Relaxed crystal structures

SnGe2Sb (P63/mmc), relaxed in r2SCAN+rVV10:
{"group": "P6_3/mmc", "cell": {"a": 3.947, "c": 14.011}, "sites": [["Sn", "2a", 0, 0, 0], ["Ge", "4f", "1/3", "2/3", 0.6232], ["Sb", "2c", "1/3", "2/3", 0.25]]}

SnGe2Sb (R-3m), relaxed in r2SCAN+rVV10:
{"group": "R-3m", "cell": {"a": 4.179, "c": 45.201}, "sites": [["Ge", "6c", 0, 0, 0.0273], ["Ge", "6c", 0, 0, 0.3772], ["Sn", "6c", 0, 0, 0.4357], ["Sb", "6c", 0, 0, 0.2]]}

SnGe2Sb (P-3m1), relaxed in r2SCAN+rVV10:
{"group": "P-3m1", "cell": {"a": 4.13, "c": 139.218}, "sites": [["Ge", "2d", "2/3", "1/3", 0.0028], ["Ge", "2d", "2/3", "1/3", 0.0204], ["Ge", "2c", 0, 0, 0.026], ["Ge", "2c", 0, 0, 0.0436], ["Ge", "2d", "1/3", "2/3", 0.0491], ["Ge", "2d", "1/3", "2/3", 0.0668], ["Ge", "2d", "2/3", "1/3", 0.0723], ["Ge", "2d", "2/3", "1/3", 0.09], ["Ge", "2c", 0, 0, 0.0955], ["Ge", "2c", 0, 0, 0.1132], ["Ge", "2d", "1/3", "2/3", 0.1187], ["Ge", "2d", "1/3", "2/3", 0.1363], ["Ge", "2d", "2/3", "1/3", 0.1419], ["Ge", "2d", "2/3", "1/3", 0.1595], ["Ge", "2c", 0, 0, 0.1651], ["Ge", "2c", 0, 0, 0.1827], ["Ge", "2d", "1/3", "2/3", 0.1882], ["Ge", "2d", "1/3", "2/3", 0.2059], ["Ge", "2d", "2/3", "1/3", 0.2114], ["Ge", "2d", "2/3", "1/3", 0.2291], ["Sb", "2c", 0, 0, 0.2379], ["Sn", "2d", "1/3", "2/3", 0.2543], ["Sb", "2d", "2/3", "1/3", 0.266], ["Sn", "2c", 0, 0, 0.2808], ["Sb", "2d", "1/3", "2/3", 0.2933], ["Sn", "2d", "2/3", "1/3", 0.3072], ["Sb", "2c", 0, 0, 0.3202], ["Sn", "2d", "1/3", "2/3", 0.3336], ["Sb", "2d", "2/3", "1/3", 0.3468], ["Sn", "2c", 0, 0, 0.3601], ["Sb", "2d", "1/3", "2/3", 0.3733], ["Sn", "2d", "2/3", "1/3", 0.3866], ["Sb", "2c", 0, 0, 0.3999], ["Sn", "2d", "1/3", "2/3", 0.4131], ["Sb", "2d", "2/3", "1/3", 0.4265], ["Sn", "2c", 0, 0, 0.4395], ["Sb", "2d", "1/3", "2/3", 0.4533], ["Sn", "2d", "2/3", "1/3", 0.466], ["Sb", "2c", 0, 0, 0.4804], ["Sn", "2d", "1/3", "2/3", 0.4925]]}

SnGe2Sb (Imma), relaxed in r2SCAN+rVV10:
{"group": "Imma", "cell": {"a": 12.871, "b": 4.184, "c": 17.09}, "sites": [["Sb", "8i", 0.1508, 0.25, 0.0914], ["Sn", "8i", 0.1644, 0.75, 0.2004], ["Ge", "8i", 0.3484, 0.25, 0.0404], ["Ge", "4e", 0, 0.25, 0.3709], ["Ge", "4e", 0, 0.25, 0.7088]]}

SnGe2Sb (C2/m), relaxed in r2SCAN+rVV10:
{"group": "C2/m", "cell": {"a": 13.14, "b": 4.127, "c": 76.186, "beta": 86.05}, "sites": [["Ge", "4i", 0.225, 0, 0.0082], ["Ge", "4i", 0.0399, 0, 0.0141], ["Ge", "4i", 0.4898, 0, 0.0305], ["Ge", "4i", 0.3047, 0, 0.0363], ["Ge", "4i", 0.7546, 0, 0.0526], ["Ge", "4i", 0.5697, 0, 0.0587], ["Ge", "4i", 0.0196, 0, 0.0751], ["Ge", "4i", 0.8343, 0, 0.0807], ["Ge", "4i", 0.2842, 0, 0.0971], ["Ge", "4i", 0.0994, 0, 0.1033], ["Ge", "4i", 0.5494, 0, 0.1198], ["Ge", "4i", 0.364, 0, 0.1251], ["Ge", "4i", 0.8137, 0, 0.1414], ["Ge", "4i", 0.6291, 0, 0.1481], ["Ge", "4i", 0.0795, 0, 0.1647], ["Ge", "4i", 0.8939, 0, 0.1693], ["Ge", "4i", 0.3415, 0, 0.1853], ["Ge", "4i", 0.1588, 0, 0.1932], ["Ge", "4i", 0.6125, 0, 0.2102], ["Ge", "4i", 0.4264, 0, 0.2125], ["Sb", "4i", 0.8791, 0, 0.2336], ["Sn", "4i", 0.6612, 0, 0.2449], ["Sn", "4i", 0.443, 0, 0.2625], ["Sb", "4i", 0.2137, 0, 0.2703], ["Sb", "4i", 0.9877, 0, 0.288], ["Sn", "4i", 0.7643, 0, 0.3012], ["Sn", "4i", 0.5409, 0, 0.3158], ["Sb", "4i", 0.315, 0, 0.3276], ["Sb", "4i", 0.0859, 0, 0.3425], ["Sn", "4i", 0.8632, 0, 0.3562], ["Sn", "4i", 0.6387, 0, 0.3701], ["Sb", "4i", 0.4149, 0, 0.3831], ["Sb", "4i", 0.185, 0, 0.3973], ["Sn", "4i", 0.9628, 0, 0.4111], ["Sn", "4i", 0.7379, 0, 0.4247], ["Sb", "4i", 0.5149, 0, 0.4382], ["Sb", "4i", 0.2854, 0, 0.4521], ["Sn", "4i", 0.0622, 0, 0.4659], ["Sn", "4i", 0.8377, 0, 0.4794], ["Sb", "4i", 0.615, 0, 0.4931]]}

SnGe2Sb (I41/a), relaxed in r2SCAN+rVV10:
{"group": "I4_1/a", "origin": 1, "cell": {"a": 17.335, "c": 5.97}, "sites": [["Sb", "16f", 0.1013, 0.9725, 0.1995], ["Sn", "16f", 0.1513, 0.0929, 0.488], ["Ge", "16f", 0.2341, 0.9427, -0.0079], ["Ge", "16f", 0.1772, 0.2141, 0.228]]}

SnGe2Sb (C2/m), relaxed in r2SCAN+rVV10:
{"group": "C2/m", "cell": {"a": 17.645, "b": 4.118, "c": 57.359, "beta": 86.96}, "sites": [["Ge", "4i", 0.2106, 0, 0.0026], ["Ge", "4i", 0.4698, 0, 0.0198], ["Ge", "4i", 0.8913, 0, 0.0252], ["Ge", "4i", 0.15, 0, 0.0422], ["Ge", "4i", 0.5714, 0, 0.0478], ["Ge", "4i", 0.8308, 0, 0.0648], ["Ge", "4i", 0.2521, 0, 0.0699], ["Ge", "4i", 0.5108, 0, 0.0875], ["Ge", "4i", 0.9321, 0, 0.0929], ["Ge", "4i", 0.1914, 0, 0.1094], ["Ge", "4i", 0.6134, 0, 0.1152], ["Ge", "4i", 0.8711, 0, 0.1326], ["Ge", "4i", 0.292, 0, 0.1375], ["Ge", "4i", 0.5526, 0, 0.1548], ["Ge", "4i", 0.975, 0, 0.1599], ["Ge", "4i", 0.2282, 0, 0.1767], ["Ge", "4i", 0.6514, 0, 0.1837], ["Ge", "4i", 0.9119, 0, 0.199], ["Ge", "4i", 0.3338, 0, 0.2023], ["Ge", "4i", 0.5892, 0, 0.2237], ["Sb", "4i", -0.0035, 0, 0.2368], ["Sb", "4i", 0.289, 0, 0.2466], ["Sb", "4i", 0.681, 0, 0.2597], ["Sn", "4i", 0.419, 0, 0.2765], ["Sn", "4i", 0.1039, 0, 0.2951], ["Sn", "4i", 0.8266, 0, 0.3068], ["Sb", "4i", 0.5208, 0, 0.3224], ["Sb", "4i", 0.2265, 0, 0.3277], ["Sn", "4i", 0.9211, 0, 0.3472], ["Sn", "4i", 0.6298, 0, 0.3601], ["Sn", "4i", 0.328, 0, 0.3753], ["Sb", "4i", 0.0371, 0, 0.3864], ["Sb", "4i", 0.7369, 0, 0.3996], ["Sn", "4i", 0.4366, 0, 0.4134], ["Sn", "4i", 0.1358, 0, 0.4272], ["Sb", "4i", 0.8435, 0, 0.4409], ["Sb", "4i", 0.5422, 0, 0.4524], ["Sn", "4i", 0.2457, 0, 0.4664], ["Sn", "4i", 0.9453, 0, 0.4807], ["Sb", "4i", 0.6503, 0, 0.494]]}

SnGe2Sb (Imma), relaxed in r2SCAN:
{"group": "Imma", "cell": {"a": 12.972, "b": 4.201, "c": 17.21}, "sites": [["Sb", "8i", 0.153, 0.25, 0.0925], ["Sn", "8i", 0.1645, 0.75, 0.2008], ["Ge", "8i", 0.3489, 0.25, 0.0404], ["Ge", "4e", 0, 0.25, 0.371], ["Ge", "4e", 0, 0.25, 0.7089]]}

SnGe2Sb (P21/m), relaxed in r2SCAN+rVV10:
{"group": "P2_1/m", "cell": {"a": 5.783, "b": 4.205, "c": 18.559, "beta": 97.78}, "sites": [["Sn", "2e", 0.2111, 0.25, 0.2208], ["Sn", "2e", 0.2362, 0.25, 0.6578], ["Ge", "2e", 0.0599, 0.25, 0.782], ["Ge", "2e", 0.1183, 0.25, 0.9992], ["Ge", "2e", 0.337, 0.25, 0.894], ["Ge", "2e", 0.4278, 0.25, 0.1043], ["Sb", "2e", 0.4556, 0.25, 0.3636], ["Sb", "2e", 0.8793, 0.25, 0.5334]]}
